Relaxed surfaces of CaC6 (R-3m)

Miller indices refer to the conventional cell with roughly a = 4.3 Å, c = 13.3 Å. A slab's termination, or an adsorbate's site, needn't be the most stable one. Unless it was free, the lattice is the bulk crystal's, which may come from another functional.

A (0001) slab (12 C and 2 Ca atoms), relaxed in r2SCAN with the first 7 atoms held:
14
Lattice="4.3295 0 0 -2.1648 3.7495 0 0 0 21.7045" pbc="T T F"
Ca 0 0 6.231
C 1.443 0 8.488
C 2.886 0 8.488
C 0.722 1.25 8.488
C 3.607 1.25 8.488
C 1.443 2.499 8.488
C 2.886 2.499 8.488
Ca 0 2.5 10.709
C -0.721 1.251 12.988
C 0.721 1.251 12.988
C -1.442 2.5 12.988
C 1.442 2.5 12.988
C -0.721 3.749 12.988
C 0.721 3.749 12.988

A (0001) slab with O added as an adsorbate (36 C, 6 Ca and 1 O atoms), relaxed in r2SCAN with the first 21 atoms held:
43
Lattice="0 7.499 0 -6.4943 3.7495 0 0 0 21.7045" pbc="T T F"
C -0.721 1.25 6.219
C -2.887 2.5 6.219
C -1.442 2.5 6.219
C -5.051 3.749 6.219
C -3.608 3.749 6.219
C -0.721 3.749 6.219
C -5.773 5 6.219
C -2.886 5 6.219
C -1.444 5 6.219
C -5.052 6.249 6.219
C -3.607 6.249 6.219
C -0.722 6.249 6.219
C -5.773 7.498 6.219
C -2.886 7.498 6.219
C -1.444 7.498 6.219
C -5.051 8.749 6.219
C -3.608 8.749 6.219
C -5.772 9.999 6.219
Ca -4.33 2.5 8.488
Ca 0 2.5 8.488
Ca -2.165 6.249 8.488
C -0.721 1.256 10.679
C -2.886 2.508 10.679
C -1.443 2.508 10.679
C -5.053 3.758 10.73
C -3.611 3.757 10.734
C -0.719 3.757 10.734
C -5.771 5.009 10.736
C -2.886 5.004 10.731
C -1.443 5.004 10.731
C -5.049 6.257 10.731
C -3.607 6.254 10.735
C -0.723 6.254 10.735
C -5.771 7.507 10.73
C -2.888 7.505 10.678
C -1.442 7.505 10.678
C -5.052 8.758 10.736
C -3.609 8.755 10.679
C -5.774 10.007 10.731
Ca -0.366 0.219 13.1
Ca -2.165 3.337 13.099
Ca -3.963 7.718 13.1
O -2.165 1.26 13.6

A (0001) slab (36 C and 6 Ca atoms), relaxed in r2SCAN with the first 21 atoms held:
42
Lattice="0 7.499 0 -6.4943 3.7495 0 0 0 21.7045" pbc="T T F"
C -0.721 1.25 6.219
C -2.887 2.5 6.219
C -1.442 2.5 6.219
C -5.051 3.749 6.219
C -3.608 3.749 6.219
C -0.721 3.749 6.219
C -5.773 5 6.219
C -2.886 5 6.219
C -1.444 5 6.219
C -5.052 6.249 6.219
C -3.607 6.249 6.219
C -0.722 6.249 6.219
C -5.773 7.498 6.219
C -2.886 7.498 6.219
C -1.444 7.498 6.219
C -5.051 8.749 6.219
C -3.608 8.749 6.219
C -5.772 9.999 6.219
Ca -4.33 2.5 8.488
Ca 0 2.5 8.488
Ca -2.165 6.249 8.488
C -0.721 1.265 10.688
C -2.886 2.517 10.687
C -1.443 2.517 10.687
C -5.052 3.765 10.687
C -3.607 3.766 10.686
C -0.723 3.766 10.686
C -5.773 5.014 10.69
C -2.885 5.015 10.691
C -1.444 5.015 10.691
C -5.051 6.266 10.689
C -3.608 6.267 10.688
C -0.721 6.267 10.688
C -5.772 7.515 10.687
C -2.887 7.515 10.684
C -1.442 7.515 10.684
C -5.05 8.764 10.69
C -3.609 8.764 10.688
C -5.773 10.016 10.689
Ca -0.007 0.018 12.932
Ca -2.165 3.755 12.932
Ca -4.323 7.516 12.932
